Relaxed crystal structures

Si6N7 (P6/m), relaxed in r2SCAN:
{"group": "P6/m", "cell": {"a": 12.138, "c": 2.908}, "sites": [["Si", "6k", 0.4126, 0.0083, 0.5], ["Si", "6j", 0.4967, 0.2557, 0], ["N", "6j", 0.4168, 0.0902, 0], ["N", "6k", 0.4448, 0.2942, 0.5], ["N", "2c", "1/3", "2/3", 0]]}

SiN (Pnnm), relaxed in r2SCAN:
{"group": "Pnnm", "cell": {"a": 7.209, "b": 4.795, "c": 2.886}, "sites": [["Si", "4g", 0.1614, 0.0377, 0], ["N", "4g", 0.2754, 0.7164, 0]]}

Si4N5 (R-3), relaxed in r2SCAN:
{"group": "R-3", "cell": {"a": 27.281, "c": 2.899}, "sites": [["Si", "18f", 0.0474, 0.1143, 0.251], ["Si", "18f", 0.0574, 0.2289, 0.2543], ["Si", "18f", 0.1632, 0.2165, 0.2933], ["Si", "18f", 0.1285, 0.3391, 0.818], ["N", "18f", 0.0904, 0.1884, 0.2668], ["N", "18f", 0.0067, 0.0919, 0.7504], ["N", "18f", 0.0729, 0.2697, 0.7586], ["N", "18f", 0.1316, 0.3764, 0.3262], ["N", "18f", 0.1815, 0.1952, 0.7886]]}

Si3N4 (P63/m), relaxed in r2SCAN:
{"group": "P6_3/m", "cell": {"a": 15.523, "c": 2.906}, "sites": [["Si", "6h", 0.197, 0.1098, 0.25], ["Si", "6h", 0.4042, 0.2872, 0.25], ["Si", "6h", 0.377, 0.0843, 0.25], ["Si", "6h", 0.5411, 0.2479, 0.75], ["N", "6h", 0.3227, 0.1581, 0.25], ["N", "6h", 0.1617, 0.1442, 0.75], ["N", "6h", 0.4742, 0.3124, 0.75], ["N", "6h", 0.5037, 0.1765, 0.25], ["N", "6h", 0.3488, 0.0125, 0.75], ["N", "2c", "1/3", "2/3", 0.25]]}

Si3N4 (R-3), relaxed in r2SCAN:
{"group": "R-3", "cell": {"a": 22.92, "c": 2.859}, "sites": [["Si", "18f", 0.0587, 0.1356, 0.2447], ["Si", "18f", 0.0772, 0.2749, 0.2062], ["Si", "18f", 0.1974, 0.2558, 0.1323], ["N", "18f", 0.1114, 0.2225, 0.1933], ["N", "18f", 0.01, 0.1099, 0.7461], ["N", "18f", 0.1017, 0.3255, 0.6859], ["N", "18f", 0.2221, 0.23, 0.6516]]}

Si9N11 (P6/m), relaxed in r2SCAN:
{"group": "P6/m", "cell": {"a": 19.689, "c": 2.907}, "sites": [["Si", "6j", 0.1529, 0.3026, 0], ["Si", "6k", 1.002, 0.2529, 0.5], ["Si", "6j", 0.3154, 0.454, 0], ["Si", "6k", 0.373, 0.3572, 0.5], ["Si", "6j", 0.1707, 0.4679, 0], ["Si", "6k", 0.3769, 0.6097, 0.5], ["N", "6j", 0.2116, 0.4058, 0], ["N", "6k", 0.0976, 0.2719, 0.5], ["N", "6j", 0.9517, 0.2057, 0], ["N", "6k", 0.3504, 0.4326, 0.5], ["N", "6j", 0.4205, 0.3528, 0], ["N", "6k", 0.1992, 0.5232, 0.5], ["N", "6j", 0.3526, 0.5541, 0], ["N", "2d", "1/3", "2/3", 0.5]]}

Si4N5 (C2/m), relaxed in r2SCAN:
{"group": "I2/m", "cell": {"a": 28.826, "b": 2.906, "c": 19.695, "beta": 88.79}, "sites": [["Si", "4i", 0.4361, 0, 0.3226], ["Si", "4i", 0.341, 0, 0.2621], ["Si", "4i", 0.4279, 0, 0.1744], ["Si", "4i", 0.2943, 0.5, 0.5258], ["Si", "4i", 0.2873, 0.5, 0.3761], ["Si", "4i", 0.3832, 0.5, 0.4344], ["Si", "4i", 0.3517, 0, 0.6271], ["Si", "4i", 0.106, 0, 0.4501], ["Si", "4i", 0.2038, 0, 0.5127], ["Si", "4i", 0.1941, 0, 0.3639], ["Si", "4i", 0.0753, 0.5, 0.5772], ["Si", "4i", 0.5197, 0.5, 0.1866], ["Si", "4i", 0.5281, 0.5, 0.3361], ["Si", "4i", 0.6182, 0.5, 0.2472], ["Si", "4i", 0.5844, 0, 0.4409], ["Si", "4i", 0.6474, 0, 0.1194], ["N", "4i", 0.4009, 0, 0.2531], ["N", "4i", 0.469, 0.5, 0.324], ["N", "4i", 0.3225, 0.5, 0.303], ["N", "4i", 0.4141, 0.5, 0.1315], ["N", "4i", 0.3231, 0.5, 0.4471], ["N", "4i", 0.306, 0, 0.5711], ["N", "4i", 0.254, 0, 0.3749], ["N", "4i", 0.3988, 0, 0.3923], ["N", "4i", 0.3535, 0.5, 0.6761], ["N", "4i", 0.1666, 0, 0.4442], ["N", "4i", 0.0853, 0.5, 0.4894], ["N", "4i", 0.2361, 0.5, 0.5096], ["N", "4i", 0.1801, 0.5, 0.3203], ["N", "4i", 0.0478, 0, 0.6069], ["N", "4i", 0.5571, 0.5, 0.2563], ["N", "4i", 0.4869, 0, 0.1889], ["N", "4i", 0.5405, 0, 0.3813], ["N", "4i", 0.6363, 0, 0.2063], ["N", "4i", 0.5854, 0.5, 0.4903], ["N", "4i", 0.6754, 0.5, 0.0916]]}

Si4N5 (C2/m), relaxed in PBEsol:
{"group": "I2/m", "cell": {"a": 28.894, "b": 2.91, "c": 19.744, "beta": 88.72}, "sites": [["Si", "4i", 0.4365, 0, 0.3223], ["Si", "4i", 0.3411, 0, 0.2628], ["Si", "4i", 0.4277, 0, 0.1743], ["Si", "4i", 0.2944, 0.5, 0.5259], ["Si", "4i", 0.2868, 0.5, 0.3766], ["Si", "4i", 0.383, 0.5, 0.4338], ["Si", "4i", 0.3517, 0, 0.6271], ["Si", "4i", 0.1058, 0, 0.4505], ["Si", "4i", 0.2038, 0, 0.5121], ["Si", "4i", 0.1936, 0, 0.3636], ["Si", "4i", 0.0753, 0.5, 0.5778], ["Si", "4i", 0.5196, 0.5, 0.1873], ["Si", "4i", 0.5285, 0.5, 0.3365], ["Si", "4i", 0.6182, 0.5, 0.247], ["Si", "4i", 0.5847, 0, 0.4413], ["Si", "4i", 0.6474, 0, 0.1191], ["N", "4i", 0.4009, 0, 0.2532], ["N", "4i", 0.4694, 0.5, 0.3241], ["N", "4i", 0.3223, 0.5, 0.3036], ["N", "4i", 0.4141, 0.5, 0.1311], ["N", "4i", 0.323, 0.5, 0.4471], ["N", "4i", 0.3056, 0, 0.5717], ["N", "4i", 0.2535, 0, 0.375], ["N", "4i", 0.3987, 0, 0.3916], ["N", "4i", 0.3534, 0.5, 0.6763], ["N", "4i", 0.1664, 0, 0.4441], ["N", "4i", 0.0848, 0.5, 0.4898], ["N", "4i", 0.2363, 0.5, 0.5088], ["N", "4i", 0.1797, 0.5, 0.3198], ["N", "4i", 0.0476, 0, 0.6075], ["N", "4i", 0.5572, 0.5, 0.2566], ["N", "4i", 0.4867, 0, 0.1897], ["N", "4i", 0.5407, 0, 0.3819], ["N", "4i", 0.6366, 0, 0.2061], ["N", "4i", 0.5855, 0.5, 0.491], ["N", "4i", 0.6758, 0.5, 0.0913]]}

Si3N4 (P6/m), relaxed in r2SCAN:
{"group": "P6/m", "cell": {"a": 14.316, "c": 2.891}, "sites": [["Si", "6j", 0.8083, 0.3827, 0], ["Si", "6j", 0.7691, 0.1631, 0], ["Si", "6k", 0.9533, 0.3301, 0.5], ["N", "6j", 0.71, 0.2456, 0], ["N", "6k", 0.8851, 0.402, 0.5], ["N", "6k", 0.8473, 0.1953, 0.5], ["N", "6j", 0.0282, 0.3548, 0]]}
